Relaxed structures from a DFT study of these cases:
- an In vacancy with added H near the interface of amorphous Al2O3 on amorphous In3GaZn2O8
- an In vacancy near the interface of amorphous Al2O3 on amorphous In3GaZn2O8

They can include metastable forms and reference structures, such as a clean host or a free molecule. Learned potentials proposed many of the starting structures, and made any amorphous part.

A periodic cell (Al52Ga10In29O158Zn20, charge +2, net moment 1 μB), relaxed in HSE06:
269
Lattice="11 0 0 0 11 0 0 0 26.1985" pbc="T T T"
O 7.525 9.5 0.245
O 0.313 10.078 0.212
In 8.245 3.569 0.382
O 5.518 7.193 0.596
In 2.572 3.792 0.656
Zn 6.931 0.267 0.809
Zn 3.589 0.384 0.779
O 9.23 5.214 1.032
O 5.977 3.25 1.149
Ga 5.725 5.317 1.054
In 3.461 7.501 1.115
In 9.375 9.126 1.057
O 1.31 7.738 1.152
O 3.852 5.258 1.433
In 0.095 6.04 1.418
Zn 0.052 2.488 1.611
O 9.182 2.312 1.709
O 3.257 9.712 1.755
O 3.287 2.089 1.931
Zn 1.321 9.729 1.954
O 1.033 4.043 2.293
O 5.845 0.215 2.428
O 9.44 7.542 2.401
O 0.857 0.845 2.545
O 8.832 10.564 2.534
Zn 8.449 5.789 2.715
In 5.338 2.204 2.792
O 6.511 5.699 2.769
O 3.891 7.306 3.18
Ga 10.308 0.153 3.434
Zn 4.056 5.219 3.431
Ga 2.317 1.587 3.477
Zn 8.852 2.784 3.523
O 0.547 6.558 3.639
O 0.214 9.499 3.631
In 4.216 9.489 3.6
O 7.143 2.054 3.974
O 9.411 4.556 4.043
Ga 10.179 7.791 4.1
O 6.111 8.99 4.148
In 7.225 10.756 4.095
O 4.691 3.569 4.226
O 3.481 0.391 4.301
In 0.619 4.495 4.341
Zn 2.293 7.153 4.332
In 6.364 6.964 4.538
O 10.045 1.535 4.576
O 1.742 2.624 4.898
O 2.622 5.312 4.87
O 8.488 7.182 4.981
O 2.868 8.783 5.25
Zn 1.104 9.562 5.397
O 8.773 10.218 5.54
In 6.286 2.978 5.636
O 6.803 5.086 5.797
O 6.304 0.521 5.938
O 10.769 8.16 5.906
Zn 4.291 0.548 6.039
In 8.918 5.079 6.049
In 3.134 3.89 6.2
O 5.063 7.082 6.183
O 0.05 4.921 6.33
In 9.152 1.077 6.393
Zn 1.112 1.647 6.527
O 4.528 2.399 6.639
O 8.075 2.978 6.772
In 8.795 8.456 6.763
O 1.078 10.719 6.901
Zn 0.322 6.649 7.083
In 3.81 8.357 7.132
Zn 5.743 5.708 7.324
O 10.517 2.096 7.518
O 9.256 6.506 7.657
O 4.319 10.374 7.689
O 2.13 2.823 7.751
O 1.723 7.837 7.903
In 6.431 10.822 7.901
O 4.193 4.703 8.046
O 7.153 8.868 7.958
O 8.41 0.477 8.344
Ga 0.908 9.532 8.262
In 4.055 2.574 8.702
In 8.032 2.53 8.819
O 10.171 9.235 8.903
O 6.055 1.73 8.953
In 0.393 3.084 9.06
Zn 8.525 5.676 9.241
O 6.476 5.925 9.153
O 4.337 8.044 9.196
O 9.331 3.934 9.668
In 6.481 8.026 9.732
Zn 2.203 7.589 9.883
O 1.85 9.735 9.857
In 4.006 10.083 9.976
In 9.354 0.013 10.146
O 3.38 1.133 10.075
In 4.577 5.401 10.057
O 10.855 1.399 10.332
O 1.822 3.707 10.387
Ga 10.119 8.076 10.395
O 8.458 7.244 10.492
Zn 1.537 0.537 10.619
O 6.076 9.933 10.602
O 4.668 3.393 10.667
O 0.448 6.909 10.656
O 8.053 1.633 10.87
Zn 6.033 1.862 10.948
O 3.071 6.344 11.013
Ga 3.051 2.74 11.526
O 9.916 9.559 11.575
O 5.956 6.57 11.69
In 1.452 5.3 11.807
In 9.31 2.911 11.869
O 3.766 9.665 12.092
Zn 8.107 6.329 12.185
O 2.105 1.301 12.326
O 10.855 4.055 12.447
O 8.008 4.502 12.589
Zn 5.515 10.37 12.613
O 5.416 1.315 12.665
O 5.108 6.759 12.737
O 2.902 4.04 12.83
O 10.063 1.413 13.323
Ga 9.946 9.062 13.341
O 5.316 7.847 13.377
O 8.57 7.771 13.412
In 2.399 9.635 13.492
Ga 0.88 1.494 13.632
O 0.666 8.408 13.734
O 0.973 5.708 14.041
Ga 5.934 2.131 14.18
Al 0.014 4.264 14.172
O 5.742 3.963 14.282
Al 7.596 4.243 14.286
Zn 3.877 4.466 14.32
O 7.744 2.442 14.474
O 6.283 10.268 14.529
O 1.338 10.981 14.597
In 7.138 8.403 14.719
O 0.95 2.911 14.776
O 9.447 9.959 14.878
O 9.462 4.542 14.99
Al 0.745 7.13 14.968
In 9.178 1.113 15.223
O 7.326 5.793 15.326
O 3.056 9.22 15.491
O 5.25 1.535 15.842
O 4.06 5.857 15.796
O 10.183 7.277 15.826
Al 9.006 5.95 15.99
Al 3.67 7.651 16.139
O 5.615 7.683 16.053
Al 6.123 -0.001 16.162
O 1.953 6.913 16.205
Al 1.891 10.477 16.249
O 3.057 3.561 16.267
Al 5.792 5.838 16.371
Al 9.784 8.983 16.351
Al 1.248 2.642 16.546
O 7.775 0.403 16.71
O 10.4 2.065 16.707
Al 2.354 5.189 16.679
O 8.093 8.493 16.673
O 2.106 1.127 16.837
Al 4.567 2.843 16.916
O 0.345 9.681 16.915
O 0.66 4.344 17.012
O 5.755 4.18 17.173
Al 9.768 3.553 17.438
O 5.488 9.847 17.358
O 8.889 5.13 17.531
Al 6.559 8.273 17.555
O 8.034 2.866 17.846
O 3.851 7.785 17.95
O 6.633 6.393 17.975
Al 7.258 4.446 18.134
O 2.632 10.22 18.103
Al 7.892 1.189 18.308
O 4.244 2.025 18.417
O 2.55 5.337 18.429
Al 4.143 9.449 18.429
Al 2.565 1.135 18.675
O 1.44 2.592 18.718
Al 0.851 9.624 18.659
Al 2.696 6.965 19.024
Al 1.113 4.392 19.087
O 6.475 0.582 19.174
O 10.221 3.499 19.195
O 1.332 8.019 19.18
O 10.155 9.111 19.238
O 9.345 0.858 19.296
O 6.796 8.547 19.284
O 0.036 5.774 19.434
O 0.849 0.226 19.5
Al 10.902 1.842 19.493
Al 7.203 6.799 19.721
O 7.499 4.768 19.876
Al 10.656 7.459 19.914
Al 5.092 1.559 19.958
Al 9.434 5.061 19.968
O 8.921 6.831 20.02
O 4.529 9.388 20.178
Al 9.462 10.356 20.249
O 3.374 0.878 20.343
Al 6.372 10.012 20.346
O 3.432 6.793 20.594
O 1.835 4.329 20.887
O 5.921 6.41 20.896
O 5.901 2.865 20.961
O 7.972 10.24 21.085
O 0.462 1.917 21.22
Al 0.955 0.21 21.446
O 5.561 0.406 21.397
Al 6.106 4.657 21.354
Al 4.827 7.778 21.368
O 2.075 9.855 21.532
Al 3.787 10.518 21.499
O 9.828 4.664 21.637
O 0.14 7.456 21.62
Al 2.922 5.509 21.678
O 10.416 10.421 21.702
O 6.164 8.831 21.98
Al 1.344 3.118 22.08
O 4.338 4.585 22.228
Al 6.493 1.721 22.314
Al 1.681 8.185 22.401
Al 0.085 5.79 22.536
O 3.595 8.321 22.599
O 8.149 2.329 22.7
Al 7.545 9.62 22.684
O 7.16 4.881 22.841
O 1.859 6.328 22.813
O 2.728 2.428 23.002
Al 8.802 4.135 22.989
O 0.616 4.069 23.326
O 3.957 10.955 23.294
O 0.983 0.438 23.407
Al 10.444 10.042 23.416
Al 4.109 3.403 23.526
O 8.971 8.941 23.471
O 7.008 0.123 23.576
O 5.557 2.404 23.693
O 9.777 5.92 23.758
Al 2.608 0.873 23.878
O 0.723 8.836 23.859
O 4.988 6.502 24.02
Al 6.518 5.803 24.234
Al 4.104 7.948 24.23
Al 8.518 1.538 24.268
Al 9.213 7.415 24.414
Al 5.384 10.849 24.355
O 9.811 0.354 24.556
O 9.327 3.391 24.607
O 7.515 7.161 24.835
O 5.34 9.144 24.821
Al 0.063 3.847 24.962
O 3.981 3.412 25.304
Al 0.496 0.615 25.376
O 2.778 8.063 25.361
O 2.311 0.61 25.549
Al 5.662 2.616 25.6
O 6.562 4.661 25.583
Al 0.979 8.426 25.625
O 7.435 1.831 25.656
O 5.16 0.8 25.838
O 10.227 7.791 25.794
Al 6.5 8.246 25.819
O 0.434 2.335 25.858
O 0.999 4.945 25.976

A periodic cell (Al52Ga10In29O158Zn20, charge +1), relaxed in HSE06:
269
Lattice="11 0 0 0 11 0 0 0 26.1985" pbc="T T T"
O 7.532 9.496 0.235
O 0.319 10.075 0.205
In 8.234 3.562 0.398
O 5.511 7.19 0.597
In 2.565 3.768 0.672
Zn 6.975 0.269 0.835
Zn 3.598 0.366 0.786
O 9.225 5.201 1.038
Ga 5.718 5.31 1.061
In 3.449 7.488 1.117
O 1.3 7.731 1.146
In 9.378 9.117 1.062
O 5.975 3.23 1.153
O 3.846 5.243 1.431
In 0.091 6.025 1.422
Zn 0.04 2.434 1.63
O 9.165 2.292 1.712
O 3.252 9.699 1.761
O 3.279 2.062 1.935
Zn 1.313 9.736 1.961
O 1.025 3.999 2.286
O 5.861 0.194 2.425
O 9.443 7.52 2.382
O 8.824 10.554 2.526
O 0.847 0.807 2.583
Zn 8.447 5.77 2.735
In 5.335 2.176 2.799
O 6.508 5.69 2.764
O 3.877 7.283 3.174
Zn 4.057 5.197 3.439
Ga 10.281 0.105 3.492
Ga 2.324 1.556 3.495
Zn 8.838 2.746 3.535
O 0.54 6.515 3.616
O 0.205 9.459 3.627
In 4.196 9.459 3.616
O 7.13 2.016 3.998
O 9.403 4.52 4.045
Ga 10.177 7.753 4.085
In 7.205 10.734 4.131
O 4.705 3.553 4.212
O 6.091 8.967 4.178
O 3.536 0.391 4.301
In 0.612 4.451 4.335
Zn 2.281 7.115 4.332
O 10.029 1.518 4.598
In 6.353 6.933 4.56
O 1.737 2.592 4.906
O 2.608 5.272 4.858
O 8.485 7.142 4.945
O 2.838 8.757 5.229
Zn 1.079 9.524 5.411
O 8.823 10.188 5.481
In 6.276 2.963 5.655
O 6.8 5.071 5.795
O 10.763 8.105 5.887
O 6.364 0.501 6.027
Zn 4.335 0.535 6.063
In 8.919 5.02 6.064
O 4.973 6.99 6.14
In 3.097 3.891 6.242
O 0.065 4.88 6.321
In 9.104 1.041 6.412
Zn 1.086 1.62 6.534
O 4.512 2.404 6.639
In 8.796 8.41 6.728
O 8.074 2.978 6.779
O 1.028 10.691 6.899
Zn 0.313 6.607 7.096
In 3.791 8.319 7.116
Zn 5.706 5.667 7.324
O 10.489 2.075 7.515
O 9.279 6.455 7.643
O 4.265 10.331 7.636
O 2.11 2.789 7.763
O 7.116 8.739 7.828
O 1.698 7.813 7.894
In 6.406 10.734 8.021
O 4.147 4.702 8.085
Ga 0.893 9.508 8.271
O 8.397 0.45 8.358
In 4.054 2.595 8.722
In 8.012 2.514 8.832
O 10.16 9.22 8.913
O 6.045 1.782 8.961
In 0.373 3.047 9.068
O 6.498 5.838 9.108
Zn 8.529 5.651 9.242
O 4.289 7.981 9.176
O 9.329 3.902 9.685
In 6.475 7.971 9.678
Zn 2.232 7.541 9.867
O 1.841 9.719 9.854
In 3.982 10.066 9.938
O 3.375 1.131 10.068
In 4.617 5.412 10.136
O 6.084 10.034 10.108
In 9.345 10.996 10.165
O 10.86 1.362 10.33
O 1.788 3.692 10.397
Ga 10.117 8.053 10.398
O 8.469 7.228 10.465
Zn 1.548 0.526 10.618
O 0.46 6.902 10.65
O 4.655 3.384 10.714
O 8.048 1.611 10.889
Zn 6.004 1.781 10.951
O 3.059 6.316 11.055
Ga 3.029 2.747 11.528
O 5.977 6.675 11.531
O 9.898 9.526 11.595
In 1.426 5.293 11.81
In 9.271 2.937 11.88
O 3.72 9.737 12.071
Zn 7.982 6.383 12.184
O 2.093 1.305 12.329
O 10.84 4.053 12.471
O 7.996 4.52 12.609
O 5.292 7.361 12.56
O 5.437 1.264 12.702
O 6.112 8.455 12.837
O 2.862 4.028 12.851
Zn 5.365 10.345 12.896
O 10.047 1.429 13.333
Ga 9.948 8.997 13.351
O 8.709 7.624 13.539
In 2.342 9.63 13.458
Ga 0.863 1.507 13.626
O 0.678 8.384 13.752
O 0.98 5.693 14.091
Ga 5.949 2.1 14.216
Al 0.005 4.263 14.194
Zn 3.923 4.536 14.242
O 5.739 3.938 14.285
Al 7.588 4.243 14.298
O 7.749 2.447 14.512
O 1.321 10.987 14.592
In 7.166 8.464 14.677
O 6.349 10.383 14.669
O 0.939 2.905 14.792
O 9.446 9.945 14.873
O 9.467 4.534 15.044
Al 0.745 7.122 15
In 9.184 1.105 15.235
O 7.315 5.766 15.347
O 3.057 9.227 15.465
O 4.052 5.86 15.771
O 5.27 1.569 15.907
O 10.214 7.279 15.896
Al 8.994 5.983 15.986
O 5.603 7.7 15.996
Al 3.671 7.663 16.129
O 1.963 6.929 16.231
Al 1.89 10.483 16.233
Al 6.161 0.056 16.275
O 3.034 3.561 16.302
Al 5.784 5.854 16.351
Al 9.781 8.985 16.357
Al 1.256 2.648 16.555
O 10.404 2.07 16.731
Al 2.354 5.194 16.668
O 8.091 8.482 16.666
O 7.832 0.412 16.781
O 2.107 1.125 16.842
Al 4.555 2.876 16.936
O 0.345 9.697 16.915
O 0.651 4.354 17.025
O 5.737 4.211 17.19
Al 9.779 3.592 17.409
O 5.489 9.852 17.392
O 8.89 5.17 17.548
Al 6.55 8.28 17.533
O 8.037 2.902 17.848
O 3.859 7.786 17.944
O 6.614 6.421 17.964
Al 7.256 4.478 18.122
O 2.635 10.222 18.106
Al 7.919 1.237 18.346
O 4.238 2.044 18.436
O 2.549 5.343 18.425
Al 4.138 9.445 18.438
Al 2.567 1.142 18.677
O 1.447 2.601 18.722
Al 0.854 9.639 18.653
Al 2.69 6.971 19.011
Al 1.105 4.404 19.072
O 6.481 0.612 19.174
O 10.228 3.521 19.184
O 1.333 8.035 19.18
O 10.156 9.13 19.24
O 9.352 0.892 19.34
O 6.796 8.561 19.274
O 0.041 5.794 19.437
O 0.853 0.237 19.502
Al 10.909 1.864 19.49
Al 7.198 6.818 19.712
O 7.489 4.79 19.87
Al 9.433 5.077 19.949
Al 10.655 7.476 19.911
Al 5.092 1.574 19.965
O 8.918 6.848 20.017
O 4.527 9.393 20.185
Al 6.376 10.022 20.335
Al 9.468 10.372 20.256
O 3.372 0.885 20.352
O 3.426 6.803 20.585
O 1.831 4.338 20.886
O 5.918 6.424 20.893
O 5.905 2.874 20.969
O 7.973 10.246 21.082
O 0.467 1.926 21.222
Al 6.11 4.669 21.349
Al 0.961 0.219 21.446
O 5.563 0.413 21.393
Al 4.822 7.789 21.36
O 2.08 9.861 21.538
Al 3.791 10.529 21.501
O 9.822 4.674 21.624
O 0.136 7.469 21.62
Al 2.92 5.517 21.669
O 10.423 10.429 21.707
O 6.162 8.838 21.978
Al 1.347 3.128 22.082
O 4.336 4.595 22.225
Al 6.495 1.725 22.323
Al 1.681 8.191 22.4
Al 0.079 5.795 22.525
O 3.594 8.313 22.603
O 8.152 2.337 22.702
Al 7.541 9.627 22.68
O 7.159 4.889 22.843
O 1.852 6.33 22.807
O 2.732 2.441 23.005
Al 8.807 4.153 22.989
O 0.603 4.069 23.327
O 3.962 10.961 23.296
O 0.993 0.447 23.41
Al 10.441 10.041 23.417
Al 4.113 3.417 23.532
O 8.966 8.943 23.465
O 7.001 0.125 23.57
O 5.559 2.415 23.697
O 9.763 5.923 23.743
Al 2.618 0.884 23.883
O 0.724 8.841 23.858
O 4.979 6.487 24.034
Al 6.513 5.799 24.243
Al 4.101 7.939 24.234
Al 8.534 1.559 24.272
Al 9.203 7.417 24.409
Al 5.387 10.842 24.361
O 9.815 0.357 24.55
O 9.326 3.394 24.609
O 7.508 7.16 24.835
O 5.338 9.136 24.821
Al 0.065 3.837 24.97
O 3.976 3.405 25.31
Al 0.505 0.609 25.37
O 2.773 8.058 25.36
O 2.32 0.613 25.552
Al 5.657 2.602 25.607
O 6.559 4.659 25.593
Al 0.975 8.423 25.626
O 7.44 1.825 25.655
O 5.162 0.794 25.839
O 10.223 7.794 25.782
Al 6.497 8.244 25.827
O 0.427 2.324 25.865
O 0.999 4.936 25.979

A periodic cell (Al52Ga10In29O158Zn20, charge +1), relaxed in HSE06:
269
Lattice="11 0 0 0 11 0 0 0 26.1985" pbc="T T T"
O 7.532 9.487 0.232
O 0.329 10.07 0.198
In 8.261 3.551 0.364
O 5.537 7.179 0.618
In 2.567 3.761 0.657
Zn 6.958 0.255 0.823
Zn 3.603 0.36 0.775
O 9.223 5.197 1.04
In 9.386 9.129 1.042
O 5.965 3.22 1.15
Ga 5.726 5.291 1.057
In 3.469 7.482 1.105
O 1.318 7.726 1.144
O 3.849 5.236 1.426
In 0.085 6.033 1.391
Zn 0.046 2.428 1.615
O 9.171 2.291 1.701
O 3.255 9.695 1.752
O 3.276 2.056 1.936
Zn 1.315 9.735 1.953
O 1.029 3.987 2.285
O 5.849 0.19 2.425
O 9.43 7.53 2.365
O 8.822 10.559 2.517
O 0.841 0.799 2.581
Zn 8.44 5.773 2.723
In 5.322 2.179 2.795
O 6.5 5.669 2.777
O 3.89 7.285 3.171
Zn 4.049 5.194 3.425
Ga 10.272 0.107 3.494
Ga 2.31 1.554 3.487
Zn 8.833 2.757 3.514
O 0.53 6.517 3.593
O 0.2 9.459 3.622
In 4.2 9.464 3.599
O 7.122 2.032 3.978
O 9.392 4.526 4.044
Ga 10.175 7.756 4.057
In 7.207 10.745 4.108
O 4.68 3.549 4.229
O 6.088 8.98 4.188
O 3.52 0.386 4.295
In 0.593 4.461 4.321
Zn 2.27 7.117 4.296
In 6.338 6.938 4.542
O 10.031 1.538 4.586
O 2.591 5.276 4.834
O 1.722 2.588 4.906
O 8.477 7.14 4.925
O 2.817 8.754 5.213
Zn 1.066 9.533 5.409
O 8.84 10.218 5.446
In 6.272 2.95 5.652
O 6.789 5.072 5.809
O 10.752 8.105 5.872
Zn 4.333 0.51 6.043
O 6.372 0.533 6.009
In 8.906 5.029 6.063
O 4.98 6.995 6.141
In 3.102 3.853 6.172
O 0.039 4.91 6.314
In 9.114 1.066 6.399
Zn 1.061 1.647 6.556
O 4.502 2.374 6.633
In 8.795 8.429 6.669
O 8.068 2.989 6.766
O 0.979 10.711 6.893
Zn 0.284 6.624 7.099
In 3.764 8.309 7.087
Zn 5.723 5.677 7.323
O 10.464 2.136 7.529
O 4.288 10.294 7.601
O 9.21 6.473 7.667
O 7.1 8.786 7.708
O 2.098 2.821 7.764
O 1.66 7.844 7.894
O 4.13 4.704 7.983
In 6.415 10.785 7.998
O 8.406 0.475 8.347
Ga 0.853 9.55 8.281
In 4.035 2.571 8.696
In 8.047 2.542 8.822
O 10.119 9.238 8.918
O 6.065 1.839 8.959
In 0.373 3.101 9.088
O 4.322 7.929 9.142
O 6.374 5.892 9.229
Zn 8.507 5.675 9.295
In 6.485 8.008 9.514
O 9.315 3.949 9.691
In 4.342 5.491 9.933
Zn 2.041 7.639 9.887
O 1.835 9.712 9.859
In 4.013 10.018 9.912
O 3.456 1.04 9.951
O 6.129 10.003 10.063
In 9.388 0.061 10.156
O 10.954 1.359 10.272
O 1.778 3.887 10.368
Ga 9.989 8.112 10.426
O 8.319 7.273 10.51
Zn 1.668 0.585 10.615
O 0.302 6.919 10.643
O 4.561 3.478 10.652
O 8.062 1.643 10.877
Zn 5.961 1.844 10.917
O 2.963 6.461 11.024
Ga 2.979 3.008 11.582
O 9.867 9.588 11.591
In 1.318 5.425 11.852
In 9.225 2.929 11.959
O 3.82 9.82 12.041
O 2.158 1.51 12.261
Zn 7.941 6.465 12.285
O 10.852 3.975 12.455
O 7.993 4.61 12.612
O 5.487 1.382 12.689
O 2.879 4.284 12.877
O 6.019 7.469 12.941
Zn 5.3 10.5 12.958
O 4.757 6.856 13.232
O 10.109 1.389 13.311
Ga 9.992 9.117 13.367
O 8.684 7.796 13.479
In 2.534 9.388 13.528
Ga 0.941 1.482 13.6
O 0.687 8.396 13.738
O 0.811 5.742 13.973
O 3.957 7.715 13.993
Zn 4.131 4.862 14.084
Ga 5.988 2.196 14.213
Al 0.008 4.225 14.181
O 5.82 4.012 14.299
Al 7.656 4.294 14.32
O 7.818 2.474 14.416
O 1.467 10.947 14.468
O 6.291 10.253 14.589
In 7.069 8.315 14.655
O 0.971 2.892 14.778
O 9.525 10.014 14.902
O 9.48 4.528 15.046
Al 0.735 7.118 14.974
In 9.234 1.13 15.228
O 7.373 5.785 15.402
O 3.056 9.275 15.614
O 5.306 1.552 15.846
O 4.123 5.753 15.894
O 10.221 7.285 15.896
Al 9.046 5.962 16.049
Al 3.735 7.614 15.955
O 2.011 6.838 16.109
O 5.66 7.641 16.072
Al 6.163 0.007 16.204
Al 1.87 10.489 16.185
O 3.029 3.491 16.376
Al 5.831 5.812 16.446
Al 9.787 8.999 16.354
Al 1.302 2.643 16.553
O 8.1 8.505 16.64
O 7.814 0.422 16.713
O 10.434 2.054 16.718
Al 2.451 5.158 16.672
O 2.092 1.093 16.836
Al 4.577 2.838 16.93
O 0.358 9.701 16.909
O 0.66 4.329 17.036
O 5.797 4.143 17.229
Al 9.835 3.563 17.436
O 5.527 9.842 17.374
Al 6.593 8.271 17.546
O 8.937 5.136 17.59
O 8.09 2.867 17.847
O 3.861 7.761 17.878
O 6.673 6.377 18.011
Al 7.305 4.425 18.165
O 2.648 10.236 18.177
Al 7.934 1.197 18.312
O 4.27 1.969 18.41
O 2.567 5.327 18.429
Al 4.142 9.41 18.375
Al 0.885 9.623 18.645
Al 2.587 1.105 18.672
O 1.469 2.566 18.736
Al 2.726 6.965 18.974
Al 1.135 4.379 19.067
O 6.513 0.589 19.175
O 10.255 3.489 19.209
O 1.351 8.007 19.158
O 10.177 9.1 19.228
O 9.368 0.856 19.31
O 6.835 8.541 19.281
O 0.067 5.764 19.449
O 0.843 0.206 19.527
Al 10.929 1.834 19.502
Al 7.235 6.801 19.731
O 7.527 4.747 19.908
Al 10.687 7.452 19.903
Al 5.107 1.546 19.953
Al 9.466 5.051 19.963
O 8.95 6.821 20.034
O 4.553 9.379 20.151
Al 9.495 10.346 20.242
Al 6.398 10.01 20.319
O 3.382 0.89 20.371
O 3.454 6.79 20.559
O 1.863 4.313 20.881
O 5.946 6.409 20.901
O 5.908 2.859 20.959
O 7.997 10.226 21.075
O 0.477 1.903 21.238
Al 6.132 4.653 21.348
Al 4.839 7.785 21.324
Al 0.975 0.194 21.44
O 5.585 0.395 21.39
O 2.102 9.841 21.544
Al 3.81 10.513 21.48
O 9.847 4.651 21.64
Al 2.945 5.506 21.647
O 0.161 7.452 21.616
O 10.438 10.403 21.707
O 6.175 8.826 21.974
Al 1.373 3.108 22.074
O 4.359 4.588 22.226
Al 6.496 1.72 22.304
Al 1.703 8.17 22.391
Al 0.106 5.778 22.526
O 3.62 8.28 22.589
O 8.156 2.311 22.695
Al 7.562 9.605 22.667
O 7.177 4.865 22.848
O 1.881 6.312 22.796
O 2.752 2.417 23.004
Al 8.817 4.111 22.98
O 0.64 4.054 23.324
O 3.981 10.935 23.287
O 1.003 0.421 23.42
Al 10.457 10.017 23.413
Al 4.124 3.405 23.525
O 8.981 8.921 23.466
O 7.031 0.105 23.579
O 5.57 2.399 23.693
O 9.807 5.91 23.759
Al 2.636 0.859 23.872
O 0.74 8.817 23.855
O 4.993 6.458 24.083
Al 6.534 5.778 24.244
Al 4.118 7.916 24.222
Al 8.505 1.49 24.254
Al 9.227 7.398 24.409
Al 5.403 10.818 24.352
O 9.819 0.332 24.548
O 9.339 3.379 24.6
O 7.531 7.138 24.838
O 5.353 9.114 24.816
Al 0.074 3.828 24.953
Al 0.516 0.602 25.349
O 3.987 3.394 25.306
O 2.792 8.049 25.354
O 2.333 0.605 25.546
Al 5.665 2.589 25.602
O 6.579 4.639 25.596
Al 0.994 8.415 25.62
O 7.443 1.81 25.653
O 5.173 0.774 25.832
O 10.24 7.781 25.789
Al 6.511 8.221 25.82
O 0.443 2.317 25.856
O 1.001 4.928 25.974
